Relaxed point defects in LaPr3Ga4O12 (Pm)

Each is one defect in a periodic cell, named by the atoms that it adds and removes. Nearby atoms may have rearranged, and its site needn't be the most stable one. Unless it was free, the lattice is the bulk crystal's, which may come from another functional.

One interstitial La atom (Ga16La5O48Pr12, charge +2, atomic moments summing to 0.9 μB), loosely relaxed in r2SCAN:
81
Lattice="-10.9791 0 0.0022 -5.4865 7.7648 -5.5011 -5.4865 -7.7648 -5.5011" pbc="T T T"
La -11.019 0.001 -10.992
O -14.877 -1.747 -9.629
O -14.875 1.749 -9.628
O -20.417 -1.549 -9.521
O -20.416 1.553 -9.521
Pr -18.402 0.001 -9.307
Ga -16.41 -1.976 -8.41
Ga -11.149 -2.037 -8.44
O -16.365 0.001 -8.402
O -11.491 0.002 -8.397
Ga -16.41 1.978 -8.409
Ga -11.15 2.04 -8.439
Pr -13.882 0.001 -8.182
La -9.31 0.002 -7.483
O -18.17 -1.961 -7.282
O -18.172 1.964 -7.284
O -12.67 -2.284 -7.243
O -12.672 2.287 -7.244
O -15.344 -1.749 -6.803
O -15.346 1.751 -6.802
O -10.083 -1.888 -6.639
O -10.086 1.889 -6.637
Pr -11.092 -3.909 -5.868
Pr -11.092 3.912 -5.869
Ga -13.79 -5.762 -5.79
Pr -16.532 -3.86 -5.825
Pr -16.532 3.863 -5.825
Ga -13.79 5.764 -5.79
Ga -8.235 -5.783 -5.7
O -13.487 0.001 -5.715
Ga -8.236 5.785 -5.7
O -8.651 -3.871 -5.637
Ga -13.803 -1.989 -5.643
Ga -8.308 -1.992 -5.585
La -5.562 0.001 -5.559
Ga -13.803 1.991 -5.642
Ga -8.308 1.995 -5.584
O -8.651 3.873 -5.638
O -14.169 -3.918 -5.493
O -14.17 3.921 -5.493
O -8.057 0.001 -5.435
La -11.231 0.001 -5.226
O -12.177 -5.617 -4.506
O -6.704 -5.525 -4.512
O -6.755 -2.256 -4.484
O -6.754 2.259 -4.485
O -6.706 5.528 -4.512
O -12.179 5.618 -4.504
O -12.268 -2.235 -4.433
O -12.267 2.238 -4.434
O -15.008 -1.638 -4.133
O -15.006 1.642 -4.131
O -9.499 -1.73 -4
O -9.497 1.733 -3.999
Pr -8.297 -3.887 -3.152
Pr -8.297 3.891 -3.152
Pr -13.74 -3.952 -3.052
Pr -13.741 3.954 -3.052
Ga -5.55 -1.962 -2.965
O -5.915 0.002 -2.952
Ga -5.55 1.965 -2.965
O -5.141 -3.886 -2.915
Ga -11.055 -1.989 -2.862
O -11.453 0.001 -2.875
Ga -11.055 1.992 -2.863
O -5.141 3.889 -2.916
O -10.695 -3.91 -2.811
Pr -8.325 0.001 -2.837
Pr -2.882 0.002 -2.809
O -10.694 3.912 -2.81
O -7.074 -2.323 -1.752
O -7.075 2.326 -1.752
O -12.557 -2.312 -1.702
O -12.558 2.314 -1.703
O -4.282 -1.742 -1.445
O -4.283 1.746 -1.444
O -9.873 -1.676 -1.314
O -9.874 1.679 -1.313
O -7.852 0.001 -0.514
La -5.211 0.002 -0.258
O -2.487 0.001 -0.314

One interstitial Pr atom (Ga16La4O48Pr13, charge +3), loosely relaxed in r2SCAN:
81
Lattice="-10.9791 0 0.0022 -5.4865 7.7648 -5.5011 -5.4865 -7.7648 -5.5011" pbc="T T T"
O -20.462 -1.572 -9.644
O -14.963 -1.54 -9.581
O -14.813 1.617 -9.58
O -20.273 2.032 -9.515
Ga -10.988 -1.894 -8.525
O -11.334 0.041 -8.549
Ga -16.492 -1.927 -8.411
O -16.912 0.019 -8.435
Ga -16.355 1.855 -8.426
Ga -11.11 1.918 -8.444
Pr -8.311 0.069 -8.312
Pr -13.738 0.004 -8.18
O -11.169 3.881 -8.241
Pr -9.093 3.88 -7.5
O -12.518 -2.146 -7.349
O -18.086 2.358 -7.321
O -17.976 -2.257 -7.187
O -12.642 2.107 -7.185
O -15.275 -1.663 -6.868
O -9.763 -1.691 -6.936
O -15.338 1.654 -6.834
O -9.855 1.76 -6.836
Pr -10.834 -3.883 -6.22
Pr -16.455 -3.883 -5.869
O -13.925 -3.883 -5.913
O -7.904 0.018 -5.863
Pr -16.495 3.882 -5.885
Ga -13.725 -5.85 -5.761
Ga -13.725 -1.916 -5.761
Ga -8.233 -5.842 -5.701
Ga -8.232 -1.925 -5.7
O -13.417 -0.042 -5.656
Pr -11.463 3.883 -5.651
O -8.599 -3.883 -5.647
La -16.514 -0.036 -5.583
Ga -13.819 1.89 -5.636
Ga -13.82 5.873 -5.636
La -10.951 0.002 -5.53
Ga -8.269 1.862 -5.539
O -14.063 3.882 -5.547
Ga -8.27 5.899 -5.541
O -8.818 3.88 -5.332
O -11.901 -5.681 -4.735
O -11.901 -2.085 -4.734
O -6.67 -5.551 -4.534
O -6.67 -2.215 -4.533
O -6.704 2.239 -4.548
O -6.707 5.523 -4.547
O -12.288 2.163 -4.392
O -12.291 5.599 -4.39
O -9.327 -1.619 -4.079
O -9.475 1.537 -4.079
O -14.973 1.573 -4.141
O -14.787 -2.034 -4.015
Pr -12.747 -3.882 -3.831
Pr -8.158 -3.883 -3.182
O -5.846 -0.043 -3.048
Ga -5.501 1.893 -3.024
Pr -13.681 3.881 -3.022
Pr -8.225 3.882 -3.024
O -5.113 3.882 -3.026
O -10.57 -3.883 -2.925
Ga -10.868 -1.856 -2.926
Ga -5.622 -1.92 -2.943
O -11.426 -0.021 -2.933
Ga -11.005 1.925 -2.91
O -10.63 3.881 -2.897
Pr -2.824 -0.071 -2.811
Pr -8.25 -0.006 -2.679
O -12.599 -2.361 -1.819
O -7.032 2.144 -1.849
O -7.153 -2.109 -1.682
O -12.491 2.254 -1.687
O -9.79 1.661 -1.365
O -4.278 1.69 -1.433
O -4.368 -1.763 -1.335
O -9.851 -1.656 -1.334
O -2.418 -0.02 -0.362
O -7.929 0.041 -0.155
La -11.029 0.034 -0.083
La -5.463 -0.004 -0.028

One interstitial Pr atom (Ga16La4O48Pr13, charge +2, atomic moments summing to 0.9 μB), loosely relaxed in r2SCAN:
81
Lattice="-10.9791 0 0.0022 -5.4865 7.7648 -5.5011 -5.4865 -7.7648 -5.5011" pbc="T T T"
O -20.447 -1.596 -9.63
O -14.956 -1.546 -9.582
O -14.821 1.611 -9.583
O -20.294 1.983 -9.527
Ga -10.985 -1.907 -8.506
O -11.331 0.028 -8.539
Ga -11.108 1.911 -8.454
Ga -16.49 -1.932 -8.406
O -16.904 0.005 -8.407
Ga -16.373 1.851 -8.43
Pr -8.307 0.072 -8.306
Pr -13.74 0.003 -8.185
Pr -9.115 3.881 -7.531
O -12.524 -2.143 -7.336
O -18.076 2.35 -7.317
O -17.988 -2.266 -7.198
O -12.636 2.111 -7.198
O -15.28 -1.656 -6.865
O -9.76 -1.689 -6.925
O -15.336 1.673 -6.839
O -9.858 1.745 -6.839
Pr -10.823 -3.883 -6.136
Pr -16.479 -3.883 -5.85
O -13.977 -3.883 -5.914
O -7.898 0.029 -5.864
Pr -16.515 3.881 -5.907
Ga -13.731 -5.858 -5.755
Ga -13.732 -1.909 -5.755
Ga -8.231 -5.855 -5.702
Ga -8.232 -1.912 -5.702
O -13.438 -0.023 -5.68
Pr -11.389 3.882 -5.655
O -8.573 -3.883 -5.617
La -16.503 -0.021 -5.577
Ga -13.81 1.905 -5.642
O -14.073 3.881 -5.56
Ga -13.811 5.857 -5.642
La -10.958 0.014 -5.529
Ga -8.263 1.881 -5.548
Ga -8.263 5.881 -5.549
O -8.763 3.881 -5.318
O -11.928 -5.76 -4.716
O -11.93 -2.006 -4.714
O -6.675 -5.598 -4.548
O -6.676 -2.169 -4.547
O -6.689 2.228 -4.543
O -6.691 5.534 -4.542
O -12.27 2.161 -4.403
O -12.273 5.601 -4.402
O -9.337 -1.612 -4.083
O -9.468 1.544 -4.08
O -14.958 1.595 -4.127
O -14.809 -1.984 -4.027
Pr -12.747 -3.884 -3.858
Pr -8.161 -3.883 -3.169
O -10.56 -3.884 -2.952
Ga -5.62 -1.912 -2.952
O -5.845 -0.03 -3.039
Ga -5.498 1.905 -3.005
Pr -13.695 3.881 -3.039
Pr -8.213 3.882 -3.013
O -5.125 3.881 -2.984
O -5.696 -3.883 -2.853
Ga -10.887 -1.852 -2.929
O -11.417 -0.006 -2.905
Ga -11.003 1.93 -2.905
O -10.624 3.881 -2.885
Pr -2.819 -0.074 -2.805
Pr -8.253 -0.006 -2.684
O -12.589 -2.353 -1.816
O -7.039 2.141 -1.836
O -7.147 -2.113 -1.696
O -12.503 2.264 -1.698
O -9.795 1.654 -1.363
O -4.275 1.687 -1.423
O -9.848 -1.675 -1.339
O -4.37 -1.746 -1.339
O -2.411 -0.031 -0.363
O -7.951 0.021 -0.179
La -11.017 0.018 -0.076
La -5.471 -0.017 -0.028

One interstitial Ga atom (Ga17La4O48Pr12, charge +3), loosely relaxed in r2SCAN:
81
Lattice="-10.9791 0 0.0022 -5.4865 7.7648 -5.5011 -5.4865 -7.7648 -5.5011" pbc="T T T"
O -14.973 -1.651 -9.628
O -20.477 -1.625 -9.642
O -14.867 1.51 -9.598
O -20.48 1.73 -9.542
Ga -11.032 -1.947 -8.501
O -11.43 -0.056 -8.477
O -16.935 -0.04 -8.489
Ga -16.513 -1.95 -8.423
Ga -16.314 1.721 -8.374
Ga -11.148 1.836 -8.412
Pr -8.327 -0.007 -8.323
O -15.79 3.893 -8.207
Pr -8.974 3.882 -8.231
Pr -13.781 -0.121 -8.138
O -17.96 2.474 -7.471
O -12.575 -2.302 -7.27
O -18.038 -2.256 -7.213
O -12.629 2.063 -7.189
O -15.285 -1.736 -6.859
O -9.814 -1.686 -6.908
O -9.82 1.766 -6.927
O -15.304 1.506 -6.806
Pr -10.929 -3.882 -6.178
Pr -16.584 -3.883 -5.919
O -7.897 0.072 -5.911
Pr -16.453 3.882 -5.791
Ga -8.278 -5.851 -5.692
Ga -8.277 -1.914 -5.691
Ga -8.307 1.949 -5.666
Pr -11.248 3.882 -5.739
O -8.768 3.881 -5.677
Ga -8.306 5.813 -5.667
Ga -13.753 -5.724 -5.612
O -8.637 -3.883 -5.585
Ga -13.753 -2.042 -5.612
O -13.354 -0.131 -5.609
Ga -13.785 1.883 -5.644
O -14.073 3.881 -5.605
Ga -13.785 5.88 -5.644
La -5.531 -7.669 -5.506
La -5.53 -0.096 -5.507
La -10.949 0.011 -5.539
O -14.198 -3.883 -5.355
O -6.76 2.264 -4.56
O -6.761 5.499 -4.56
O -6.724 -5.578 -4.517
O -12.002 -5.38 -4.528
O -12.006 -2.385 -4.529
O -6.725 -2.188 -4.517
O -12.267 2.198 -4.442
O -12.269 5.564 -4.441
O -9.381 -1.506 -4.101
O -14.989 1.622 -4.14
O -9.485 1.649 -4.126
O -14.995 -1.732 -4.042
Ga -11.97 -3.882 -3.377
Pr -8.05 -3.885 -3.162
Pr -8.288 3.881 -3.177
Pr -13.697 3.881 -3.111
O -5.12 3.881 -3.052
O -11.448 0.036 -2.987
O -5.943 0.054 -2.976
Ga -5.545 1.945 -3
Ga -5.661 -1.838 -2.911
Ga -10.822 -1.726 -2.871
Ga -11.026 1.947 -2.922
O -10.67 3.881 -2.93
O -5.648 -3.884 -2.75
Pr -2.839 0.002 -2.822
Pr -8.294 0.12 -2.637
O -12.477 -2.473 -1.969
O -7.089 2.301 -1.769
O -7.141 -2.065 -1.686
O -12.552 2.253 -1.712
O -4.333 -1.768 -1.426
O -9.799 1.734 -1.357
O -4.329 1.684 -1.406
O -9.813 -1.501 -1.304
O -2.413 -0.073 -0.408
O -7.864 0.131 -0.106
La -5.461 -0.014 -0.04

One interstitial Ga atom (Ga17La4O48Pr12, charge +1), loosely relaxed in r2SCAN:
81
Lattice="-10.9791 0 0.0022 -5.4865 7.7648 -5.5011 -5.4865 -7.7648 -5.5011" pbc="T T T"
O -20.441 -1.585 -9.624
O -14.962 -1.595 -9.6
O -14.864 1.605 -9.553
O -20.428 1.801 -9.569
Ga -11.002 -1.914 -8.502
O -16.939 -0.003 -8.496
O -11.385 0.006 -8.494
Ga -16.501 -1.936 -8.417
Ga -16.418 1.841 -8.38
Ga -11.116 1.901 -8.446
Pr -8.33 0.059 -8.268
Pr -13.771 -0.042 -8.157
Pr -8.926 3.881 -7.829
O -12.525 -2.22 -7.304
O -18.018 -2.25 -7.211
O -12.63 2.126 -7.198
O -18.032 2.241 -7.215
O -9.782 -1.677 -6.916
O -15.284 -1.632 -6.876
O -9.842 1.762 -6.871
O -15.313 1.595 -6.831
Pr -10.885 -3.883 -6.204
Pr -16.525 -3.882 -5.863
O -14.13 -3.883 -5.908
Pr -16.546 3.882 -5.857
O -7.929 0.01 -5.815
Pr -11.252 3.882 -5.777
Ga -8.266 -5.842 -5.678
Ga -8.267 -1.925 -5.678
O -13.371 -0.075 -5.653
Ga -13.74 -5.754 -5.641
O -8.625 -3.883 -5.607
Ga -13.74 -2.012 -5.641
Ga -13.79 1.895 -5.642
Ga -8.259 1.906 -5.593
O -14.124 3.882 -5.6
Ga -13.79 5.869 -5.642
Ga -8.259 5.857 -5.593
La -10.954 -0.014 -5.521
La -5.529 -0.046 -5.536
O -8.711 3.882 -5.467
O -11.933 -5.55 -4.689
O -11.934 -2.217 -4.688
O -6.72 -5.577 -4.532
O -6.722 -2.189 -4.531
O -6.713 2.237 -4.5
O -6.714 5.526 -4.498
O -12.246 2.225 -4.449
O -12.248 5.539 -4.448
O -14.942 -1.803 -4.069
O -9.379 -1.606 -4.053
O -14.952 1.585 -4.122
O -9.474 1.593 -4.097
Ga -12.36 -3.883 -3.779
Pr -8.169 -3.883 -3.153
Pr -13.654 3.882 -3.107
O -11.453 0.002 -2.995
O -5.899 -0.007 -2.994
Ga -5.515 1.913 -3.001
Pr -8.275 3.882 -3.038
O -5.075 3.882 -3.028
O -10.592 -3.884 -2.866
O -5.652 -3.883 -2.865
Ga -5.629 -1.902 -2.945
Ga -10.932 -1.842 -2.879
Ga -11.014 1.934 -2.916
O -10.651 3.882 -2.88
Pr -2.844 -0.061 -2.767
Pr -8.285 0.04 -2.656
O -7.039 2.218 -1.805
O -12.544 -2.243 -1.713
O -7.141 -2.127 -1.695
O -12.532 2.249 -1.711
O -4.353 -1.762 -1.372
O -9.799 1.63 -1.373
O -4.297 1.675 -1.414
O -9.825 -1.596 -1.331
O -2.441 -0.011 -0.313
O -7.884 0.074 -0.152
La -5.467 0.011 -0.02
La -0.042 0.044 -0.034

One interstitial Ga atom (Ga17La4O48Pr12, charge +2, atomic moments summing to 0.8 μB), loosely relaxed in r2SCAN:
81
Lattice="-10.9791 0 0.0022 -5.4865 7.7648 -5.5011 -5.4865 -7.7648 -5.5011" pbc="T T T"
O -20.456 -1.59 -9.631
O -14.965 -1.614 -9.606
O -14.875 1.567 -9.57
O -20.439 1.801 -9.555
Ga -11.011 -1.919 -8.509
O -16.944 -0.022 -8.497
O -11.39 -0.004 -8.491
Ga -16.507 -1.941 -8.416
Ga -16.373 1.778 -8.363
Ga -11.127 1.89 -8.431
Pr -8.329 0.041 -8.294
Pr -13.769 -0.068 -8.151
Pr -8.918 3.882 -7.929
O -12.535 -2.233 -7.302
O -18.013 2.327 -7.324
O -18.021 -2.258 -7.204
O -12.631 2.108 -7.191
O -15.282 -1.662 -6.872
O -9.797 -1.681 -6.912
O -9.832 1.772 -6.885
O -15.308 1.557 -6.815
Pr -10.913 -3.883 -6.231
Pr -16.533 -3.883 -5.863
O -7.919 0.031 -5.855
O -14.125 -3.883 -5.775
Pr -16.51 3.882 -5.831
Pr -11.271 3.882 -5.765
Ga -8.273 -5.841 -5.685
Ga -8.273 -1.926 -5.684
Ga -13.748 -5.747 -5.635
O -8.65 -3.883 -5.594
Ga -13.748 -2.019 -5.634
O -13.36 -0.096 -5.631
Ga -13.789 1.89 -5.638
Ga -8.273 1.918 -5.616
O -14.111 3.882 -5.602
Ga -8.273 5.846 -5.616
Ga -13.789 5.874 -5.638
La -5.529 -7.687 -5.524
La -5.529 -0.078 -5.524
La -10.949 0.002 -5.526
O -8.739 3.882 -5.542
O -11.977 -5.483 -4.622
O -11.978 -2.284 -4.622
O -6.732 -5.574 -4.52
O -6.733 -2.192 -4.519
O -6.727 2.241 -4.531
O -6.729 5.522 -4.53
O -12.258 2.223 -4.439
O -12.26 5.541 -4.438
O -14.954 -1.803 -4.055
O -9.39 -1.569 -4.069
O -14.967 1.589 -4.129
O -9.478 1.613 -4.104
Ga -12.177 -3.884 -3.653
Pr -8.128 -3.883 -3.155
Pr -13.679 3.882 -3.097
Pr -8.278 3.881 -3.073
O -11.457 0.021 -2.996
O -5.904 0.003 -2.99
Ga -5.525 1.918 -3.008
O -5.096 3.882 -3.05
Ga -5.64 -1.891 -2.93
Ga -10.887 -1.779 -2.863
Ga -11.02 1.94 -2.915
O -10.655 3.882 -2.891
O -10.509 -3.883 -2.819
O -5.647 -3.883 -2.831
Pr -2.843 -0.043 -2.792
Pr -8.282 0.068 -2.65
O -12.525 -2.329 -1.822
O -7.049 2.232 -1.801
O -7.143 -2.109 -1.688
O -12.536 2.257 -1.704
O -4.343 -1.772 -1.385
O -9.797 1.661 -1.37
O -4.312 1.679 -1.41
O -9.82 -1.559 -1.316
O -2.431 -0.032 -0.353
O -7.873 0.095 -0.131
La -5.463 -0.003 -0.024

O in place of one La atom (Ga16La3O49Pr12, charge +1), loosely relaxed in r2SCAN:
80
Lattice="-10.9791 0 0.0022 -5.4865 7.7648 -5.5011 -5.4865 -7.7648 -5.5011" pbc="T T T"
La -16.388 0.001 -10.955
O -14.971 -1.68 -9.591
O -14.969 1.679 -9.589
O -20.322 -1.739 -9.504
O -20.321 1.736 -9.505
Ga -11.007 -1.879 -8.526
O -16.931 -0.001 -8.465
Ga -11.007 1.875 -8.526
Ga -16.511 -1.979 -8.397
Ga -16.511 1.976 -8.397
Pr -13.742 -0.002 -8.29
O -11.378 -0.002 -8.289
Pr -8.336 -0.001 -8.213
O -18.035 -2.271 -7.191
O -12.538 -2.253 -7.204
O -18.035 2.267 -7.192
O -12.539 2.251 -7.205
O -15.289 -1.652 -6.897
O -15.29 1.651 -6.896
O -9.796 -1.67 -6.838
O -9.797 1.668 -6.839
Pr -11.042 -3.879 -5.924
Pr -11.042 3.877 -5.923
Pr -16.62 -3.904 -5.815
O -13.425 -0.001 -5.789
Pr -16.622 3.9 -5.815
Ga -8.222 -5.85 -5.657
O -14.25 -3.985 -5.688
Ga -13.778 -1.982 -5.702
O -7.882 -0.002 -5.679
Ga -13.777 1.981 -5.702
O -14.25 3.983 -5.689
Ga -8.223 5.846 -5.658
Ga -13.711 -5.888 -5.563
O -8.66 -3.886 -5.596
Ga -8.287 -1.951 -5.644
La -16.436 -0.001 -5.567
La -11.05 0.001 -5.621
Ga -8.287 1.948 -5.644
O -8.66 3.883 -5.596
Ga -13.711 5.885 -5.562
O -12.271 -2.363 -4.505
O -12.27 2.36 -4.506
O -6.793 -5.47 -4.409
O -12.164 -5.438 -4.447
O -6.752 -2.233 -4.446
O -6.751 2.228 -4.447
O -12.166 5.436 -4.446
O -6.795 5.467 -4.408
O -14.949 -1.689 -4.137
O -14.948 1.686 -4.137
O -9.476 -1.648 -4.025
O -9.476 1.645 -4.025
O -11.583 -0.002 -3.233
Pr -13.756 -3.894 -3.11
Pr -8.24 -3.901 -3.075
Pr -13.756 3.889 -3.111
Pr -8.24 3.899 -3.075
Ga -11.133 -1.893 -3.005
O -5.823 -0.002 -3.013
Ga -11.133 1.889 -3.005
O -5.172 -3.893 -2.868
Ga -5.525 -1.96 -2.937
Pr -8.164 -0.002 -2.864
Ga -5.525 1.955 -2.937
O -5.173 3.889 -2.868
O -10.59 -3.782 -2.712
Pr -2.894 -0.001 -2.706
O -10.591 3.78 -2.712
O -12.576 -2.233 -1.729
O -7.147 -2.183 -1.724
O -12.576 2.229 -1.729
O -7.148 2.179 -1.724
O -4.336 -1.7 -1.383
O -4.336 1.698 -1.382
O -9.925 -1.159 -1.3
O -9.925 1.159 -1.299
O -10.495 0 -0.704
O -7.772 -0.002 -0.161
O -2.602 -0.002 -0.228

O in place of one La atom (Ga16La3O49Pr12, charge -1), loosely relaxed in r2SCAN:
80
Lattice="-10.9791 0 0.0022 -5.4865 7.7648 -5.5011 -5.4865 -7.7648 -5.5011" pbc="T T T"
La -16.353 -0.002 -10.933
O -20.305 -1.741 -9.494
O -14.959 -1.698 -9.55
O -20.303 1.738 -9.493
O -14.958 1.696 -9.548
Ga -11.004 -1.873 -8.534
O -16.934 -0.001 -8.453
Ga -11.004 1.871 -8.534
Ga -16.513 -1.983 -8.397
Ga -16.513 1.98 -8.397
Pr -13.752 -0.001 -8.284
O -11.394 -0.001 -8.284
Pr -8.333 -0.001 -8.219
O -18.043 -2.285 -7.206
O -12.55 -2.259 -7.215
O -18.045 2.282 -7.206
O -12.551 2.257 -7.216
O -15.313 -1.67 -6.866
O -15.315 1.667 -6.864
O -9.809 -1.676 -6.84
O -9.81 1.673 -6.839
Pr -11.034 -3.879 -5.939
Pr -11.033 3.876 -5.938
Pr -16.623 -3.915 -5.827
O -13.429 -0.001 -5.807
Pr -16.623 3.912 -5.827
O -14.246 -3.979 -5.672
Ga -13.777 -1.981 -5.697
Ga -8.29 -1.952 -5.653
O -7.875 -0.002 -5.71
Ga -8.291 1.949 -5.654
Ga -13.777 1.979 -5.697
O -14.247 3.976 -5.671
Ga -13.726 -5.9 -5.582
Ga -8.227 -5.854 -5.648
O -8.668 -3.883 -5.578
La -11.049 -0.002 -5.618
O -8.668 3.88 -5.577
Ga -13.726 5.897 -5.582
Ga -8.227 5.852 -5.648
La -16.427 -0.002 -5.547
O -12.16 -5.439 -4.466
O -12.254 -2.355 -4.509
O -6.737 -2.227 -4.463
O -6.736 2.223 -4.464
O -12.254 2.352 -4.51
O -12.162 5.436 -4.465
O -6.791 -5.461 -4.416
O -6.793 5.459 -4.415
O -14.93 -1.68 -4.111
O -14.928 1.677 -4.109
O -9.468 -1.636 -4.042
O -9.467 1.633 -4.041
O -11.591 -0.001 -3.239
Pr -13.751 -3.887 -3.131
Pr -8.244 -3.898 -3.095
Pr -13.751 3.885 -3.131
Pr -8.244 3.895 -3.095
Ga -11.117 -1.878 -2.981
O -5.824 -0.002 -3.01
Ga -11.118 1.876 -2.982
O -5.165 -3.896 -2.879
Ga -5.523 -1.962 -2.933
Ga -5.523 1.959 -2.933
O -5.165 3.893 -2.879
Pr -8.176 -0.001 -2.832
O -10.591 -3.77 -2.713
Pr -2.888 -0.002 -2.655
O -10.592 3.767 -2.713
O -12.596 -2.224 -1.736
O -7.154 -2.195 -1.743
O -12.597 2.221 -1.737
O -7.155 2.192 -1.743
O -4.372 -1.723 -1.359
O -4.373 1.72 -1.357
O -9.892 -1.199 -1.326
O -9.892 1.197 -1.326
O -10.473 -0.001 -0.697
O -7.739 -0.002 -0.185
O -2.684 -0.001 -0.213

O in place of one La atom (Ga16La3O49Pr12, charge -3), loosely relaxed in r2SCAN:
80
Lattice="-10.9791 0 0.0022 -5.4865 7.7648 -5.5011 -5.4865 -7.7648 -5.5011" pbc="T T T"
La -16.424 -0.013 -10.983
O -14.991 -1.655 -9.571
O -14.97 1.639 -9.557
O -20.385 -1.773 -9.541
O -20.19 1.765 -9.257
Ga -11.038 -1.92 -8.514
O -16.97 -0.018 -8.463
Ga -10.991 1.885 -8.481
Ga -16.538 -1.976 -8.428
Ga -16.529 1.933 -8.397
Pr -13.74 -0.019 -8.303
O -11.397 -0.02 -8.31
Pr -8.369 -0.08 -8.213
O -18.07 -2.313 -7.222
O -12.565 -2.301 -7.206
O -18.039 2.284 -7.166
O -12.579 2.26 -7.218
O -15.337 -1.685 -6.861
O -9.81 -1.717 -6.879
O -15.323 1.61 -6.869
O -9.878 1.65 -6.789
O -15.61 -6.22 -5.965
Pr -16.605 -3.951 -5.869
Pr -11.054 -3.89 -5.891
Pr -11.066 3.879 -5.895
O -13.412 -0.029 -5.818
O -7.862 -0.037 -5.778
Pr -16.586 3.948 -5.847
Ga -13.782 -1.984 -5.673
Ga -8.281 -1.99 -5.672
Ga -13.794 1.92 -5.692
Ga -8.294 1.931 -5.669
Ga -13.845 5.871 -5.663
Ga -8.215 -5.866 -5.627
O -14.219 -3.924 -5.61
O -8.678 -3.919 -5.566
La -11.021 -0.057 -5.596
O -14.222 3.858 -5.623
O -8.7 3.88 -5.569
Ga -8.244 5.834 -5.615
Ga -13.763 -5.898 -5.493
La -16.453 -0.022 -5.501
O -12.162 -5.495 -4.467
O -12.248 -2.331 -4.469
O -6.746 -2.261 -4.458
O -6.742 2.238 -4.452
O -12.271 2.289 -4.527
O -12.246 5.49 -4.491
O -6.802 -5.427 -4.364
O -6.829 5.4 -4.379
O -9.502 -1.663 -4.164
O -9.48 1.564 -4.182
O -14.944 -1.637 -4.089
O -14.947 1.596 -4.089
O -11.539 -0.026 -3.178
Pr -13.758 3.875 -3.161
Pr -13.713 -3.872 -3.102
Pr -8.294 -3.87 -3.05
O -5.926 -0.02 -2.97
Ga -11.148 1.889 -3.046
Pr -8.292 3.804 -3.049
Ga -5.525 -1.973 -2.922
Ga -11.041 -1.904 -2.894
Ga -5.545 1.93 -2.911
O -10.676 3.858 -2.884
O -5.138 3.856 -2.858
O -10.663 -3.89 -2.814
O -5.116 -3.888 -2.842
Pr -8.312 -0.096 -2.761
Pr -2.842 -0.019 -2.615
O -9.7 1.646 -1.874
O -12.608 2.228 -1.757
O -7.046 -2.277 -1.709
O -12.574 -2.241 -1.69
O -7.06 2.245 -1.66
O -9.708 -1.724 -1.508
O -4.331 -1.69 -1.357
O -4.342 1.662 -1.351
O -7.829 -0.005 -0.25
O -2.601 -0.011 -0.177

O in place of one La atom (Ga16La3O49Pr12, charge -5), loosely relaxed in r2SCAN:
80
Lattice="-10.9791 0 0.0022 -5.4865 7.7648 -5.5011 -5.4865 -7.7648 -5.5011" pbc="T T T"
La -16.456 0 -10.981
O -20.341 -1.754 -9.53
O -14.949 -1.655 -9.541
O -14.946 1.653 -9.539
O -20.338 1.753 -9.528
Ga -11.002 -1.949 -8.516
O -16.955 -0.001 -8.461
Ga -11.003 1.945 -8.515
Ga -16.523 -1.923 -8.403
Ga -16.523 1.922 -8.403
Pr -13.708 0 -8.347
O -11.366 -0.001 -8.323
Pr -8.387 -0.001 -8.274
O -18.059 -2.261 -7.19
O -12.547 -2.289 -7.235
O -18.061 2.26 -7.192
O -12.549 2.288 -7.235
O -15.074 -5.513 -7.027
O -15.067 5.502 -7.031
O -9.793 -1.665 -6.877
O -9.794 1.662 -6.876
O -15.332 -1.684 -6.821
O -15.336 1.687 -6.818
O -13.438 0 -5.953
Pr -16.518 -3.912 -5.917
Pr -16.518 3.91 -5.917
Pr -11.048 -3.883 -5.839
O -7.84 -0.002 -5.805
Pr -11.048 3.873 -5.838
Ga -13.821 -5.838 -5.651
Ga -8.272 -1.933 -5.65
Ga -13.822 5.833 -5.651
Ga -8.199 -5.833 -5.592
Ga -13.721 -1.918 -5.642
La -11.031 0.001 -5.643
Ga -13.72 1.917 -5.64
Ga -8.272 1.929 -5.648
Ga -8.199 5.827 -5.592
O -8.68 -3.865 -5.522
O -14.143 -3.804 -5.482
La -5.448 -0.001 -5.462
O -14.143 3.801 -5.473
O -8.681 3.86 -5.516
O -12.215 -5.587 -4.509
O -12.195 -2.33 -4.494
O -12.192 2.326 -4.492
O -12.217 5.584 -4.507
O -6.761 -5.371 -4.405
O -6.716 -2.197 -4.443
O -6.711 2.191 -4.447
O -6.764 5.367 -4.403
O -14.927 -1.587 -4.066
O -9.497 -1.573 -4.127
O -14.925 1.581 -4.065
O -9.494 1.566 -4.123
O -12.006 -0.003 -3.579
Pr -13.623 -3.861 -3.136
Pr -13.619 3.854 -3.131
Pr -8.372 -3.814 -3.029
Pr -8.375 3.806 -3.025
O -10.757 -3.96 -2.937
Ga -5.506 -1.992 -2.9
O -5.801 -0.003 -2.857
Ga -5.505 1.988 -2.9
O -10.756 3.962 -2.929
O -5.036 -3.877 -2.823
Ga -11.039 -1.58 -2.771
Ga -11.039 1.561 -2.765
O -5.034 3.874 -2.822
Pr -8.318 -0.002 -2.692
Pr -2.99 -0.002 -2.53
O -10.437 -0.01 -1.854
O -6.994 -2.285 -1.687
O -12.564 -2.213 -1.693
O -12.562 2.203 -1.692
O -6.997 2.28 -1.691
O -4.322 -1.717 -1.279
O -4.323 1.71 -1.279
O -7.882 -0.002 -0.273
O -2.594 -0.003 -0.099
